Relaxed point defects in La5Sn2O12 (C2/m)

Each is one defect in a periodic cell, named by the atoms that it adds and removes. Nearby atoms may have rearranged, and its site needn't be the most stable one. Unless it was free, the lattice is the bulk crystal's, which may come from another functional.

One O vacancy (La20O47Sn8, net moment 1.1 μB), relaxed in r2SCAN:
75
Lattice="2.2806 6.2164 -7.4067 4.5612 0 -14.8134 -3.9777 0 -29.6337" pbc="T T T"
Sn 1.78 4.682 -48.128
O 1.32 3.095 -46.818
La 0.588 0.049 -44.445
O 2.462 4.691 -43.892
La 2.424 3.199 -42.064
O -0.087 6.157 -42.064
O 0.001 0.054 -41.997
O -0.09 2.988 -42.013
Sn -0.526 4.654 -40.726
O 1.415 4.381 -40.113
La 3.053 6.174 -39.522
O -0.781 0.06 -39.377
O -0.938 2.993 -39.427
O -0.911 6.16 -39.373
La 1.101 3.194 -37.96
O 2.956 4.659 -37.548
La -1.692 0.044 -37.018
O 0.148 1.556 -36.433
O 0.146 4.695 -36.438
O -2.391 3.094 -34.643
La 0.126 3.083 -34.484
O 1.774 1.448 -33.936
O 1.779 4.738 -33.925
Sn -2.819 1.479 -33.326
Sn 3.726 4.602 -33.329
O -0.877 1.607 -32.707
O -0.845 4.554 -32.695
La 0.865 6.085 -32.059
O 3.305 3.1 -31.98
O 3.277 6.189 -31.977
La -1.075 3.08 -30.694
O 0.717 1.544 -30.189
O 0.751 4.638 -30.179
La 2.569 3.08 -29.617
O -2.113 1.56 -29.077
O 4.442 4.654 -29.056
La -0.319 0.021 -28.539
O 1.769 3.081 -27.271
O 1.801 0.026 -27.216
O -0.523 4.781 -26.568
O -0.649 1.474 -26.433
Sn 1.359 1.604 -25.886
Sn 1.425 4.627 -25.945
O 3.316 1.481 -25.28
O 3.372 4.758 -25.328
O 0.987 3.142 -24.569
O 1.002 6.208 -24.606
La 3.174 0.013 -23.273
O -1.701 1.572 -22.945
O 4.976 4.697 -22.769
La 0.281 3.113 -22.236
O 2.154 1.578 -21.655
O 2.122 4.635 -21.659
La -2.578 0.029 -21.181
La 3.97 3.122 -21.15
O -0.414 0.006 -19.856
O -0.438 3.099 -19.879
La 2.112 0.003 -19.711
La 2.013 6.195 -19.748
O 3.784 1.637 -19.122
O 3.814 4.652 -19.113
Sn -0.84 1.587 -18.516
O 1.111 1.466 -17.903
O 1.105 4.754 -17.914
La 2.774 3.12 -17.323
La 0.878 0.01 -15.869
O 2.706 1.555 -15.365
O 2.721 4.696 -15.378
O -0.138 1.569 -14.278
La 1.659 3.134 -13.797
O 1.318 1.646 -11.762
O 1.515 4.531 -11.707
Sn 3.176 1.478 -11.179
La 0.407 3.129 -9.902
O 0.43 1.558 -7.967
